Relaxed crystal structures

Ga5As2PS3 (Pmm2), relaxed in r2SCAN:
{"group": "Pmm2", "cell": {"a": 3.852, "b": 11.555, "c": 5.521}, "sites": [["Ga", "1a", 0, 0, 0], ["Ga", "2g", 0, 0.3448, 0.0126], ["Ga", "2h", 0.5, 0.1687, 0.488], ["As", "2g", 0, 0.174, 0.7509], ["P", "1c", 0.5, 0, 0.2465], ["S", "1b", 0, 0.5, 0.7797], ["S", "2h", 0.5, 0.3374, 0.2628]]}

ZnGa4P4S (Imm2), relaxed in r2SCAN:
{"group": "Imm2", "cell": {"a": 3.848, "b": 19.26, "c": 5.441}, "sites": [["Zn", "2a", 0, 0, 0], ["S", "2b", 0, 0.5, 0.764], ["Ga", "4d", 0, 0.2004, -0.0057], ["Ga", "4d", 0, 0.3977, 0.0093], ["P", "4d", 0, 0.0993, 0.7539], ["P", "4d", 0, 0.301, 0.745]]}

Ga4SiP2S (I-4), relaxed in r2SCAN:
{"group": "I-4", "cell": {"a": 5.533, "c": 10.931}, "sites": [["P", "2a", 0, 0, 0], ["Si", "2b", 0, 0, 0.5], ["P", "2c", 0, 0.5, 0.25], ["S", "2d", 0, 0.5, 0.75], ["Ga", "8g", 0.2438, 0.2563, 0.1203]]}

Ga5GeP3S (C2221), relaxed in r2SCAN:
{"group": "C222_1", "cell": {"a": 5.497, "b": 27.7, "c": 5.502}, "sites": [["Ga", "4a", 0.2549, 0, 0], ["Ga", "8c", 0.2527, 0.7989, 0.9984], ["Ga", "8c", 0.7444, 0.9022, 0.9923], ["S", "4b", 0, 0.8513, 0.25], ["Ge", "4b", 0, 0.6502, 0.25], ["P", "4b", 0, 0.0483, 0.25], ["P", "4b", 0, 0.2498, 0.25], ["P", "4b", 0, 0.4505, 0.25]]}

Ga4GeSiS2 (I-4), relaxed in r2SCAN:
{"group": "I-4", "cell": {"a": 5.558, "c": 11.282}, "sites": [["Si", "2a", 0, 0, 0], ["S", "2b", 0, 0, 0.5], ["Ge", "2c", 0, 0.5, 0.25], ["S", "2d", 0, 0.5, 0.75], ["Ga", "8g", 0.2415, 0.2474, 0.1242]]}

Ga6Ge2SiS3 (I-42d), relaxed in r2SCAN:
{"group": "I-42d", "cell": {"a": 5.565, "c": 33.892}, "sites": [["Si", "4a", 0, 0, 0], ["Ge", "8c", 0, 0, 0.3329], ["S", "4b", 0, 0, 0.5], ["S", "8c", 0, 0, 0.1667], ["Ga", "8d", 0.2578, 0.25, 0.125], ["Ga", "16e", 0.2471, 0.7576, 0.0413]]}

GaGeS (R-3m), relaxed in r2SCAN:
{"group": "R-3m", "cell": {"a": 3.778, "c": 33.302}, "sites": [["Ge", "6c", 0, 0, 0.347], ["Ga", "6c", 0, 0, 0.4199], ["S", "6c", 0, 0, 0.1157]]}

Ga6Ge2SiS3 (Pna21), relaxed in r2SCAN:
{"group": "Pna2_1", "cell": {"a": 20.585, "b": 7.848, "c": 6.502}, "sites": [["Si", "4a", 0.0302, 0.1223, 0], ["Ge", "4a", 0.3642, 0.1234, 0.001], ["Ge", "4a", 0.6966, 0.1237, 0.0003], ["S", "4a", 0.0254, 0.6283, 0.001], ["S", "4a", 0.3598, 0.6264, 0.001], ["S", "4a", 0.6925, 0.6264, 0.0013], ["Ga", "4a", 0.0286, 0.1168, 0.368], ["Ga", "4a", 0.3627, 0.1203, 0.3729], ["Ga", "4a", 0.6953, 0.1197, 0.3721], ["Ga", "4a", 0.0259, 0.6318, 0.3787], ["Ga", "4a", 0.3613, 0.6292, 0.3784], ["Ga", "4a", 0.6935, 0.6298, 0.378]]}

Ga6Ge2SiS3 (P3m1), relaxed in r2SCAN:
{"group": "P3m1", "cell": {"a": 4.02, "c": 19.125}, "sites": [["S", "1a", 0, 0, 0], ["Ga", "1b", "1/3", "2/3", 0.0507], ["Ge", "1b", "1/3", "2/3", 0.177], ["Ga", "1c", "2/3", "1/3", 0.205], ["S", "1c", "2/3", "1/3", 0.3346], ["Ga", "1a", 0, 0, 0.3857], ["Ge", "1a", 0, 0, 0.5119], ["Ga", "1b", "1/3", "2/3", 0.5398], ["S", "1b", "1/3", "2/3", 0.6693], ["Ga", "1c", "2/3", "1/3", 0.7209], ["Si", "1c", "2/3", "1/3", 0.8449], ["Ga", "1a", 0, 0, 0.8691]]}
